Relaxed surfaces of HO12ScHf5 (P21/c)

Miller indices refer to the conventional cell with roughly a = 30.4 Å, b = 5.2 Å, c = 5.3 Å, beta = 89.9°. A slab's termination, or an adsorbate's site, needn't be the most stable one. Unless it was free, the lattice is the bulk crystal's, which may come from another functional.

A (610) slab (12 H, 60 Hf, 144 O and 12 Sc atoms), relaxed in r2SCAN with the first 76 atoms held:
228
Lattice="5.2784 0 0 0.1251 43.5348 0 0 0 25.0026" pbc="T T F"
H 3.776 36.719 11.127
O 0.576 31.352 11.323
O 3.887 2.389 11.403
O 0.413 9.568 11.444
O 3.053 9.627 11.386
O 4.857 16.807 11.427
O 2.218 16.866 11.369
O 4.024 24.045 11.41
O 1.385 24.105 11.351
O 3.215 31.274 11.4
O 4.221 35.911 11.417
O 4.883 38.664 11.42
O 1.248 2.329 11.462
O 1.806 13.974 11.538
O 0.971 21.214 11.521
O 0.13 28.459 11.501
Sc 1.979 32.969 11.487
O 2.244 38.625 11.459
O 2.639 6.736 11.555
Hf 3.638 18.582 11.638
Hf 2.804 25.821 11.62
O 3.59 43.04 11.571
Hf 0.028 4.104 11.673
Hf 4.472 11.343 11.656
Hf 0.993 40.406 11.686
Hf 3.57 15.148 11.837
Hf 2.736 22.387 11.819
Hf 1.897 29.63 11.796
Hf 5.238 0.671 11.871
Hf 4.405 7.909 11.854
H 4.391 33.815 11.87
Sc 0.91 37.08 11.982
O 3.61 20.569 12.15
O 2.769 27.805 12.139
O 5.279 6.091 12.184
O 4.445 13.33 12.166
O 0.951 42.385 12.21
O 1.582 34.972 12.333
O 3.946 33.505 12.67
O 0.959 11.612 12.836
O 0.125 18.851 12.818
O 4.578 26.092 12.792
O 1.793 4.373 12.853
O 2.759 40.672 12.863
Sc 4.619 31.397 13.02
Hf 0.999 17.033 13.148
Hf 0.165 24.271 13.132
H 1.137 34.662 13.133
Hf 2.667 2.555 13.183
Hf 1.833 9.795 13.166
Hf 3.632 38.847 13.206
Hf 0.931 13.599 13.347
Hf 0.097 20.838 13.33
Hf 4.536 28.071 13.317
Hf 1.765 6.36 13.364
O 2.764 18.206 13.447
O 1.938 25.437 13.432
Hf 2.724 42.655 13.383
O 4.433 3.729 13.482
O 3.598 10.968 13.464
O 4.155 22.614 13.541
O 3.285 29.852 13.544
Sc 3.549 35.508 13.516
O 0.12 40.018 13.502
O 1.38 0.897 13.593
O 0.546 8.136 13.576
O 3.185 8.076 13.634
O 2.351 15.315 13.617
O 4.99 15.374 13.558
O 1.516 22.553 13.6
O 0.646 29.813 13.583
O 1.307 32.566 13.586
O 2.313 37.203 13.603
O 4.019 0.837 13.652
O 4.952 37.125 13.679
H 1.752 31.758 13.876
H 3.818 40.136 7.225
O 3.982 6.149 7.839
O 3.152 13.381 7.822
O 2.318 20.618 7.804
O 3.998 27.747 7.846
O 1.486 27.856 7.785
O 3.173 34.943 7.805
O 0.676 35.099 7.768
O 4.394 39.63 7.807
O 1.215 6.044 7.901
O 0.383 13.277 7.884
O 4.827 20.515 7.867
O 0.307 32.142 7.949
O 2.146 42.367 7.91
O 4.888 42.503 7.854
O 3.662 3.191 8.009
O 2.828 10.426 7.991
O 1.993 17.664 7.973
O 1.158 24.902 7.958
Hf 2.835 29.424 8.147
O 2.906 31.497 8.142
Sc 2.013 36.501 8.077
H 4.347 37.717 8.146
Hf 0.866 0.506 8.225
O 0.974 2.576 8.218
Hf 0.052 7.723 8.202
O 0.142 9.799 8.199
Hf 4.498 14.958 8.185
O 4.586 17.034 8.183
Hf 3.664 22.194 8.167
O 3.751 24.271 8.165
Hf 4.366 11.643 8.33
Hf 3.532 18.879 8.313
Hf 2.699 26.113 8.295
Hf 1.855 33.333 8.288
Hf 5.196 4.411 8.35
O 1.656 38.66 8.447
Sc 0.816 40.883 8.375
O 3.997 37.234 8.917
H 0.998 38.451 9.129
O 4.511 29.765 9.238
O 2.542 0.825 9.328
O 1.723 8.052 9.3
O 0.891 15.288 9.281
O 5.336 22.526 9.263
Sc 4.59 35.119 9.253
Hf 1.832 13.475 9.449
Hf 0.998 20.713 9.433
Hf 0.165 27.948 9.414
Hf 2.663 6.24 9.467
Hf 3.589 42.531 9.503
Hf 1.816 10.071 9.641
Hf 0.981 17.308 9.624
Hf 0.147 24.544 9.61
Hf 4.58 31.782 9.606
Hf 2.648 2.835 9.66
O 3.525 14.796 9.837
O 2.691 22.033 9.819
O 1.871 29.259 9.806
O 5.193 0.309 9.886
O 1.384 4.534 9.938
O 4.358 7.561 9.854
O 0.553 11.766 9.918
O 4.997 19.004 9.899
O 4.163 26.242 9.882
O 3.287 33.457 9.876
Sc 3.538 39.234 9.874
O 3.21 11.852 10.041
O 2.376 19.09 10.023
O 1.543 26.329 10.005
O 0.674 33.601 9.998
O 1.412 36.286 10.028
O 2.292 40.872 9.96
O 4.043 4.618 10.06
O 4.937 40.873 10.069
H 1.546 35.377 10.339
H 3.983 33.1 14.664
O 1.361 20.324 14.942
O 0.592 27.604 14.933
O 3.027 5.852 14.98
O 2.193 13.09 14.962
O 3.237 27.605 15.043
O 4.117 32.191 14.975
O 4.855 34.876 15.004
O 3.986 42.148 14.997
O 0.407 5.939 15.103
O 4.851 13.176 15.085
O 1.046 17.382 15.148
O 4.019 20.408 15.065
O 0.21 24.633 15.116
Sc 1.991 29.243 15.128
O 2.241 35.02 15.127
O 1.366 42.234 15.121
O 2.712 2.909 15.184
O 1.879 10.146 15.166
O 3.658 39.218 15.197
Hf 2.755 22.107 15.342
Hf 5.256 0.398 15.392
Hf 4.422 7.634 15.378
Hf 3.588 14.871 15.361
Hf 0.949 36.695 15.397
Hf 2.74 18.702 15.536
Hf 1.939 25.946 15.499
Hf 4.406 4.229 15.57
Hf 3.572 11.467 15.553
Hf 5.363 40.529 15.589
O 0.068 2.416 15.74
O 4.513 9.654 15.722
O 3.681 16.89 15.703
O 2.861 24.117 15.675
Sc 0.939 33.357 15.75
O 1.018 38.712 15.765
H 4.531 30.026 15.874
O 1.532 31.243 16.085
Sc 4.712 27.594 16.627
O 3.873 29.817 16.555
Hf 1.872 6.063 16.69
Hf 1.038 13.3 16.672
Hf 0.207 20.531 16.653
Hf 3.674 35.144 16.715
Hf 2.83 42.364 16.708
O 1.653 0.671 16.838
Hf 1.739 2.748 16.836
O 0.818 7.908 16.82
Hf 0.905 9.984 16.818
O 5.261 15.143 16.803
Hf 0.073 17.219 16.801
O 4.43 22.366 16.785
Hf 4.538 24.436 16.777
H 1.182 30.76 16.857
Sc 3.515 31.976 16.926
O 2.623 36.98 16.86
Hf 2.693 39.053 16.855
O 4.246 0.04 17.045
O 3.41 7.278 17.029
O 2.575 14.516 17.012
O 1.742 21.751 16.994
O 0.576 4.428 17.136
O 5.021 11.665 17.119
O 4.189 18.899 17.102
O 0.641 25.974 17.149
O 3.382 26.11 17.093
O 5.221 36.334 17.053
O 3.086 4.324 17.198
O 2.252 11.561 17.181
O 1.421 18.794 17.164
O 1.134 28.847 17.195
O 4.853 33.378 17.234
O 2.356 33.534 17.198
O 4.042 40.621 17.218
O 1.531 40.73 17.157
H 1.71 28.341 17.777

A (301) slab (12 H, 60 Hf, 144 O and 12 Sc atoms), relaxed in r2SCAN:
228
Lattice="5.1943 0 0 0 34.2166 0 0 0 30.9528" pbc="T T F"
O 3.299 26.284 7.294
O 1.001 23.484 7.796
Hf 4.52 27.664 8.051
O 4.111 32.379 8.128
O 3.577 29.431 8.343
Hf 2.159 24.965 8.358
O 0.747 26.333 8.653
O 0.895 29.161 8.653
O 3.656 21.297 8.751
H 2.598 4.946 8.871
Hf 2.802 33.686 8.9
O 3.843 1.257 9.141
Hf 5.028 30.901 9.104
H 0.061 3.439 9.224
O 3.381 4.512 9.224
Hf 4.97 22.693 9.231
O 1.271 18.559 9.309
O 1.3 0.893 9.431
O 1.486 32.196 9.413
O 0.764 3.96 9.641
O 4.333 10.451 9.641
O 3.771 24.433 9.611
Sc 4.964 5.904 9.709
Hf 2.456 20.038 9.836
O 3.825 27.332 9.84
Sc 2.458 2.563 9.913
O 3.86 7.509 9.891
O 1.183 7.268 10.097
O 1.085 21.434 10.132
Hf 2.438 28.968 10.067
O 3.831 16.505 10.317
O 1.269 24.354 10.256
Hf 3.036 11.77 10.391
Hf 0.034 8.973 10.628
O 4.121 13.519 10.59
O 3.689 30.665 10.633
Hf 0.077 25.989 10.681
O 3.488 33.466 10.711
Hf 0.075 17.8 10.778
Hf 5.007 0.795 10.868
O 1.694 10.304 10.916
O 1.6 13.316 10.893
O 1.374 27.454 11.025
O 1.035 30.303 11.042
O 4.038 19.59 11.134
Hf 2.812 15.052 11.265
O 4.231 22.546 11.266
O 3.865 2.578 11.429
Sc 2.655 7.131 11.503
Hf 2.183 32.017 11.506
O 1.237 16.383 11.605
O 1.322 2.138 11.733
O 4.5 5.659 11.731
O 1.512 19.444 11.745
Hf 2.791 23.936 11.653
O 0.807 33.44 11.79
H 2.662 4.654 11.989
Hf 0.275 21.103 12.135
O 3.783 25.754 12.112
O 3.333 28.704 12.134
O 1.874 5.16 12.225
H 5.143 6.219 12.188
O 3.904 8.729 12.186
O 3.717 11.549 12.198
Sc 0.158 3.729 12.327
Hf 0.079 13.119 12.315
O 1.232 8.348 12.522
O 1.634 22.53 12.538
O 1.151 25.446 12.572
Hf 4.771 30.042 12.56
O 4.086 14.881 12.829
O 4.51 17.747 12.824
O 4.233 0.611 12.968
Hf 2.391 10.093 12.982
Hf 2.239 27.216 12.993
O 3.701 31.856 13.003
Hf 2.997 19.064 13.171
Hf 2.749 1.923 13.322
O 1.035 11.549 13.261
O 1.521 14.46 13.259
O 0.776 28.588 13.378
O 1.176 31.49 13.389
O 3.987 20.891 13.603
Hf 0.411 16.227 13.682
O 3.539 23.785 13.657
O 3.855 3.734 13.798
Hf 0.083 33.296 13.802
O 3.217 6.93 14.038
Sc 4.97 8.303 14.022
O 1.87 17.595 14.016
O 1.61 0.403 14.129
O 1.179 3.314 14.116
O 1.338 20.552 14.079
Hf 4.914 25.198 14.078
H 2.421 7.46 14.167
O 4.446 12.953 14.417
H 4.98 5.825 14.498
O 3.863 9.987 14.527
Hf 2.404 22.316 14.532
O 3.776 26.972 14.492
Sc 2.359 4.997 14.594
O 0.592 6.353 14.582
O 4.117 29.906 14.57
O 1.333 9.554 14.842
Hf 2.961 14.246 14.79
O 0.956 23.733 14.884
O 1.259 26.662 14.947
Hf 2.663 31.309 14.911
O 4.091 16.036 15.205
O 3.658 18.949 15.199
O 3.384 1.797 15.349
Hf 0.277 11.417 15.256
O 3.791 33.076 15.343
Hf 0.118 28.424 15.381
O 1.81 12.744 15.604
O 1.404 15.682 15.61
Hf 5.077 20.334 15.572
Hf 4.917 3.124 15.697
O 1.103 32.721 15.748
O 1.536 29.808 15.754
Hf 2.531 17.448 16.042
O 3.935 22.096 16.006
O 3.861 4.987 16.11
O 4.239 25.025 16.069
Hf 2.234 0.295 16.162
O 1.331 4.555 16.425
O 4.602 8.188 16.371
Sc 2.835 9.545 16.359
O 1.077 18.851 16.383
Hf 2.79 26.442 16.421
O 0.748 1.588 16.536
H 0.214 8.716 16.455
O 1.418 21.785 16.461
H 2.773 7.081 16.785
O 4.015 11.228 16.836
O 3.584 14.138 16.824
Sc 0.225 6.238 16.931
O 1.977 7.611 16.914
Hf 0.28 23.56 16.875
O 3.856 28.206 16.874
O 3.324 31.162 16.937
O 1.339 10.807 17.155
Hf 5.112 15.462 17.151
O 1.655 24.973 17.295
O 1.208 27.867 17.35
Hf 4.783 32.531 17.271
Hf 2.446 12.619 17.631
O 4.018 17.267 17.564
O 4.419 20.169 17.575
O 3.674 0.081 17.694
O 4.159 2.992 17.691
Hf 2.197 29.693 17.782
O 1.494 16.902 17.949
Hf 2.804 4.448 17.971
O 0.962 13.93 17.985
Hf 2.955 21.542 17.96
O 0.685 31.01 18.129
O 1.109 33.877 18.124
O 3.962 6.193 18.431
Hf 0.423 18.716 18.393
O 4.043 23.312 18.381
O 3.56 26.227 18.415
Hf 5.115 1.423 18.638
Sc 5.037 10.812 18.626
O 3.321 9.381 18.727
O 1.477 2.992 18.755
O 1.29 5.812 18.766
H 0.051 8.322 18.765
O 1.861 20.054 18.819
O 1.411 23.004 18.84
Hf 4.919 27.655 18.817
H 2.532 9.887 18.964
O 0.694 8.882 19.222
O 3.872 12.404 19.22
O 4.387 15.318 19.163
O 3.683 29.314 19.207
Hf 2.404 24.822 19.3
O 3.957 32.375 19.348
Hf 3.011 16.74 19.447
Sc 2.539 7.41 19.45
O 1.329 11.963 19.523
O 0.963 26.212 19.687
Hf 2.383 33.706 19.688
O 1.156 29.168 19.819
O 4.159 18.455 19.911
O 3.82 21.304 19.928
O 3.5 4.237 20.037
O 3.595 1.225 20.06
Hf 0.188 13.747 20.085
O 1.706 15.292 20.242
Hf 5.119 30.958 20.174
Hf 5.161 5.568 20.325
O 1.505 18.093 20.32
Hf 5.117 22.768 20.272
O 1.073 1.022 20.363
Hf 2.158 2.772 20.562
O 1.364 32.253 20.636
O 3.926 24.404 20.696
O 4.11 27.324 20.821
O 4.012 7.273 20.856
Hf 2.757 19.79 20.886
Sc 2.737 11.978 21.04
O 1.334 7.032 21.062
O 1.37 21.425 21.113
Hf 2.738 28.72 21.117
Sc 0.231 8.637 21.244
O 0.861 4.091 21.312
O 4.431 10.581 21.312
O 1.423 24.325 21.342
O 3.894 13.648 21.522
O 3.708 16.562 21.54
O 3.924 30.199 21.644
O 1.814 10.029 21.729
H 5.133 11.103 21.729
Hf 0.224 26.065 21.721
O 1.352 13.284 21.812
Hf 0.166 17.857 21.849
H 2.597 9.596 22.082
Hf 2.392 15.072 22.053
O 1.538 27.461 22.202
O 4.3 19.597 22.3
O 4.447 22.425 22.3
O 1.617 19.327 22.61
Hf 3.036 23.793 22.595
O 1.083 16.378 22.824
Hf 0.675 21.093 22.901
O 4.193 25.274 23.157
O 1.895 22.474 23.659
